Relaxed crystal structures

MgHgSi2N4 (I-4), relaxed in r2SCAN:
{"group": "I-4", "cell": {"a": 4.698, "c": 8.237}, "sites": [["Mg", "2a", 0, 0, 0], ["Hg", "2c", 0, 0.5, 0.25], ["Si", "2b", 0, 0, 0.5], ["Si", "2d", 0, 0.5, 0.75], ["N", "8g", 0.1672, 0.737, 0.6176]]}

MgHgSi2O6 (C2/c), relaxed in r2SCAN:
{"group": "C2/c", "cell": {"a": 9.88, "b": 9.295, "c": 5.308, "beta": 109.12}, "sites": [["Mg", "4e", 0, 0.9068, 0.25], ["Hg", "4e", 0, 0.2785, 0.25], ["Si", "8f", 0.2957, 0.0829, 0.2421], ["O", "8f", 0.1235, 0.0733, 0.1349], ["O", "8f", 0.3701, 0.2387, 0.3377], ["O", "8f", 0.355, 0.0234, 1.0057]]}

HgSi2O4 (F-43m), relaxed in r2SCAN:
{"group": "F-43m", "cell": {"a": 7.492}, "sites": [["Si", "4a", 0, 0, 0], ["Si", "4c", 0.25, 0.25, 0.25], ["O", "16e", 0.1248, 0.1248, 0.1248], ["Hg", "4b", 0.5, 0.5, 0.5]]}

HgGeSiO5 (C2/c), relaxed in r2SCAN:
{"group": "C2/c", "cell": {"a": 6.724, "b": 8.456, "c": 6.98, "beta": 115.53}, "sites": [["Hg", "4e", 0, 0.17, 0.25], ["Ge", "4b", 0, 0.5, 0], ["Si", "4e", 0, 0.1826, 0.75], ["O", "4e", 0.5, 0.0739, 0.75], ["O", "8f", 0.194, 0.0617, 0.9027], ["O", "8f", 0.4116, 0.205, 0.3871]]}

CaGeSiO5 (C2/c), relaxed in r2SCAN:
{"group": "C2/c", "cell": {"a": 6.483, "b": 8.606, "c": 6.768, "beta": 113.53}, "sites": [["Ca", "4e", 0, 0.1675, 0.25], ["Ge", "4b", 0, 0.5, 0], ["Si", "4e", 0, 0.1843, 0.75], ["O", "4e", 0.5, 0.0714, 0.75], ["O", "8f", 0.1887, 0.067, 0.9148], ["O", "8f", 0.3986, 0.2063, 0.3878]]}

HgAl2SiO6 (C2), relaxed in r2SCAN:
{"group": "C2", "cell": {"a": 9.724, "b": 8.758, "c": 5.371, "beta": 108.49}, "sites": [["Hg", "2a", 0, 0.288, 0], ["Hg", "2b", 0, 0.6933, 0.5], ["Al", "2a", 0, 0.8965, 0], ["Al", "2b", 0, 0.0783, 0.5], ["Al", "4c", 0.2886, 0.8927, 0.4716], ["Si", "4c", 0.2921, 0.0851, 0.9743], ["O", "4c", 0.1146, 0.0638, 0.8783], ["O", "4c", 0.354, 0.258, 0.0175], ["O", "4c", 0.3534, -0.0024, 0.7668], ["O", "4c", 0.097, 0.911, 0.3676], ["O", "4c", 0.3742, 0.7184, 0.5656], ["O", "4c", 0.3558, 0.9992, 0.2583]]}

HgAlSiO4(OH) (Pnma), relaxed in r2SCAN:
{"group": "Pnma", "cell": {"a": 7.199, "b": 5.799, "c": 8.445}, "sites": [["Hg", "4c", 0.1068, 0.25, 0.3382], ["Al", "4a", 0, 0, 0], ["H", "4c", 0.2684, 0.25, 0.0216], ["Si", "4c", 0.143, 0.25, 0.6933], ["O", "4c", 0.1426, 0.25, 0.0722], ["O", "4c", 0.3364, 0.25, 0.5824], ["O", "4c", 0.4742, 0.25, 0.9359], ["O", "8d", 0.1288, 0.0188, 0.8051]]}

CaAlSiBO6 (C2), relaxed in r2SCAN:
{"group": "C2", "cell": {"a": 9.179, "b": 8.427, "c": 5.063, "beta": 106.3}, "sites": [["Ca", "2a", 0, 0.288, 0], ["Ca", "2b", 0, 0.6584, 0.5], ["Al", "2a", 0, 0.8792, 0], ["Al", "2b", 0, 0.0748, 0.5], ["B", "4c", 0.2867, 0.8769, 0.4658], ["Si", "4c", 0.2883, 0.0607, 0.9669], ["O", "4c", 0.1036, 0.0533, 0.8751], ["O", "4c", 0.3646, 0.2302, 0.061], ["O", "4c", 0.3503, -0.0138, 0.7234], ["O", "4c", 0.119, 0.8943, 0.3816], ["O", "4c", 0.3544, 0.7247, 0.5445], ["O", "4c", 0.3476, 0.9483, 0.2416]]}

CaAl2SiO6 (C2), relaxed in r2SCAN:
{"group": "C2", "cell": {"a": 9.604, "b": 8.633, "c": 5.281, "beta": 105.93}, "sites": [["Ca", "2a", 0, 0.288, 0], ["Ca", "2b", 0, 0.6655, 0.5], ["Al", "2a", 0, 0.8866, 0], ["Al", "2b", 0, 0.0659, 0.5], ["Al", "4c", 0.2854, 0.8777, 0.4633], ["Si", "4c", 0.2909, 0.0724, 0.9678], ["O", "4c", 0.1134, 0.0584, 0.8825], ["O", "4c", 0.3611, 0.2411, 0.0542], ["O", "4c", 0.3541, 0.0019, 0.7373], ["O", "4c", 0.0959, 0.8943, 0.3628], ["O", "4c", 0.3717, 0.7057, 0.572], ["O", "4c", 0.3569, 0.9624, 0.2245]]}

HgBeSiO4 (I-4), relaxed in r2SCAN:
{"group": "I-4", "cell": {"a": 4.724, "c": 7.335}, "sites": [["Hg", "2c", 0, 0.5, 0.25], ["Be", "2b", 0, 0, 0.5], ["Si", "2d", 0, 0.5, 0.75], ["O", "8g", 0.1363, 0.7495, 0.6234]]}

HgAl2SiO6 (P21/c), relaxed in r2SCAN:
{"group": "P2_1/n", "cell": {"a": 9.704, "b": 8.771, "c": 5.365, "beta": 108.2}, "sites": [["Hg", "4e", -0.0016, 0.2992, 0.2669], ["Al", "4e", 0.0038, 0.9103, 0.2629], ["Si", "4e", 0.2852, 0.1105, 0.2114], ["Al", "4e", 0.2913, 0.9143, 0.7164], ["O", "4e", 0.1062, 0.0835, 0.1175], ["O", "4e", 0.337, 0.2864, 0.2451], ["O", "4e", 0.3525, 0.0189, 0.0153], ["O", "4e", 0.1027, 0.9305, 0.6341], ["O", "4e", 0.3837, 0.7432, 0.8012], ["O", "4e", 0.3516, 0.0328, 0.5037]]}

HgRhSiO4(OH) (Pnma), relaxed in PBEsol:
{"group": "Pnma", "cell": {"a": 7.15, "b": 6.118, "c": 8.586}, "sites": [["Hg", "4c", 0.116, 0.25, 0.3314], ["Rh", "4a", 0, 0, 0], ["H", "4c", 0.286, 0.25, 0.0202], ["Si", "4c", 0.134, 0.25, 0.6857], ["O", "4c", 0.1542, 0.25, 0.0752], ["O", "4c", 0.3357, 0.25, 0.5803], ["O", "4c", 0.473, 0.25, 0.9505], ["O", "8d", 0.1276, 0.0229, 0.7892]]}

HgScAlSiO6 (C2), relaxed in r2SCAN:
{"group": "C2", "cell": {"a": 10.008, "b": 9.238, "c": 5.522, "beta": 108.74}, "sites": [["Hg", "2a", 0, 0.288, 0], ["Hg", "2b", 0, 0.6995, 0.5], ["Sc", "2a", 0, 0.894, 0], ["Sc", "2b", 0, 0.0893, 0.5], ["Al", "4c", 0.2979, 0.9117, 0.4998], ["Si", "4c", 0.298, 0.0821, 0.9962], ["O", "4c", 0.1255, 0.0663, 0.8907], ["O", "4c", 0.359, 0.2459, 0.0681], ["O", "4c", 0.356, 0.0216, 0.7736], ["O", "4c", 0.1122, 0.9137, 0.3857], ["O", "4c", 0.381, 0.7454, 0.6049], ["O", "4c", 0.358, 0.9906, 0.2634]]}
